Relaxed structures: SrHfO3/Sr0.5Ca0.5Zr0.25Ti0.75O3 on KTaO3(001)

Each layer is strained to the substrate's lattice, and an alloy is one ordered cell. In a superlattice, the layers' middles were held while the interfaces relaxed.

Bulk Sr0.5Ca0.5Zr0.25Ti0.75O3, strained in its (001) plane, started from a⁻a⁻c⁻ tilts (Sr0.5Ca0.5Zr0.25Ti0.75O3), relaxed in r2SCAN:
{"group": "P-1", "cell": {"a": 5.643, "b": 5.643, "c": 7.754, "alpha": 90.02, "beta": 90.13, "gamma": 90.0}, "sites": [["Ca", "2i", 0.4993, 0.0286, 0.2613], ["O", "2i", 0.0738, 0.9852, 0.7403], ["O", "2i", 0.2203, 0.2961, 0.0204], ["O", "2i", 0.2357, 0.2652, 0.4788], ["O", "2i", 0.2703, 0.7703, 0.459], ["O", "2i", 0.2986, 0.7832, 0.0452], ["O", "2i", 0.4468, 0.5364, 0.7476], ["Sr", "2i", 0.0032, 0.5156, 0.2565], ["Ti", "1b", 0, 0, 0.5], ["Ti", "1e", 0.5, 0.5, 0], ["Ti", "1h", 0.5, 0.5, 0.5], ["Zr", "1a", 0, 0, 0]]}

A superlattice of the two layers (6 Ca, 13 Hf, 72 O, 18 Sr, 8 Ti and 3 Zr atoms), relaxed in r2SCAN:
120
Lattice="5.643 0 0 0 5.643 0 -0.0033 0.034 48.5292" pbc="T T T"
O 4.601 3.877 0.324
O 0.097 0.395 2.005
O 2.589 2.575 2.008
Sr 2.939 5.589 1.981
Ca 0.147 2.717 2.086
O 4.421 4.121 3.555
O 1.536 4.4 3.745
Ti 0.01 5.476 3.843
Ti 2.782 2.696 3.933
O 4.095 1.346 4.03
O 1.287 1.625 4.23
O 5.549 5.264 5.744
Ca 5.44 2.789 5.787
O 3.047 3.154 5.82
Sr 2.726 5.643 5.78
O 1.223 1.7 7.405
O 3.972 1.26 7.591
Zr 5.642 0.017 7.754
Ti 2.82 2.838 7.754
O 1.669 4.416 7.916
O 4.418 3.976 8.103
O 2.618 2.54 9.711
Sr 2.91 5.646 9.743
O 0.079 0.438 9.768
Ca 0.162 2.847 9.779
O 4.347 4.14 11.313
O 1.496 4.339 11.463
Ti 5.641 0.025 11.631
Ti 2.82 2.846 11.631
O 4.143 1.354 11.798
O 1.293 1.552 11.948
Sr 2.729 0.047 13.519
Ca 5.477 2.845 13.483
O 5.561 5.254 13.494
O 3.022 3.152 13.551
O 1.218 1.727 15.173
O 3.972 1.279 15.368
Zr -0.001 0.017 15.528
Ti 2.805 2.845 15.512
O 1.684 4.449 15.651
O 4.426 3.99 15.874
O 2.593 2.587 17.478
Ca 0.133 2.799 17.537
Sr 2.922 5.621 17.505
O 0.088 0.451 17.55
O 4.426 4.159 19.1
O 1.525 4.435 19.281
Ti 2.77 2.723 19.426
Ti -0.002 5.532 19.411
O 4.077 1.367 19.55
O 1.278 1.66 19.744
Sr 2.718 0.031 21.327
Ca 5.439 2.857 21.279
O 3.038 3.15 21.321
O 5.557 5.352 21.326
O 1.047 1.793 23.059
O 3.887 1.145 23.324
Hf 5.612 0.036 23.392
Hf 2.78 2.878 23.38
O 1.72 4.621 23.508
O 4.519 3.964 23.606
Sr 2.822 0.06 25.487
O 0.066 0.227 25.483
O 2.686 2.692 25.48
Sr 0.006 2.848 25.499
O 3.918 4.581 27.465
Hf 0.005 0.053 27.582
O 4.567 1.792 27.609
Hf 2.812 2.847 27.58
O 1.078 3.945 27.561
O 1.757 1.099 27.702
Sr 0 2.874 29.683
O 2.847 2.919 29.682
O 5.574 5.64 29.683
Sr 2.852 5.656 29.69
Hf 5.64 0.041 31.787
O 3.889 1.112 31.805
O 1.067 1.792 31.769
Hf 2.818 2.863 31.787
O 4.569 3.933 31.805
O 1.748 4.613 31.769
O 0.025 0.04 33.88
Sr 2.81 0.04 33.88
Sr 0.004 2.862 33.88
O 2.789 2.862 33.88
Hf 5.64 0.039 35.972
O 1.748 1.11 35.99
O 4.569 1.79 35.955
Hf 2.818 2.861 35.972
O 1.067 3.931 35.99
O 3.889 4.612 35.955
Sr 2.826 0.038 38.065
O 5.611 0.038 38.065
O 2.847 2.86 38.065
Sr 5.632 2.86 38.065
Hf -0.002 0.045 40.149
O 1.062 1.795 40.093
O 1.743 4.606 40.139
O 3.89 1.109 40.152
Hf 2.813 2.856 40.152
O 4.558 3.942 40.208
O 0.096 0.118 42.231
Sr 2.783 0.07 42.221
Sr 0 2.845 42.236
O 2.758 2.759 42.235
O 3.895 4.606 44.151
O 4.555 1.767 44.332
Hf 2.827 2.87 44.321
O 1.082 3.935 44.29
Hf 5.635 5.668 44.313
O 1.712 1.146 44.472
Sr 5.632 2.867 46.373
O 2.99 3.044 46.402
O 5.53 5.469 46.389
Sr 2.834 5.655 46.392
O 1.129 1.755 48.234
O 3.916 1.098 48.37
Hf 2.858 2.834 48.487
O 1.779 4.585 48.506
Zr 0.033 5.667 48.475
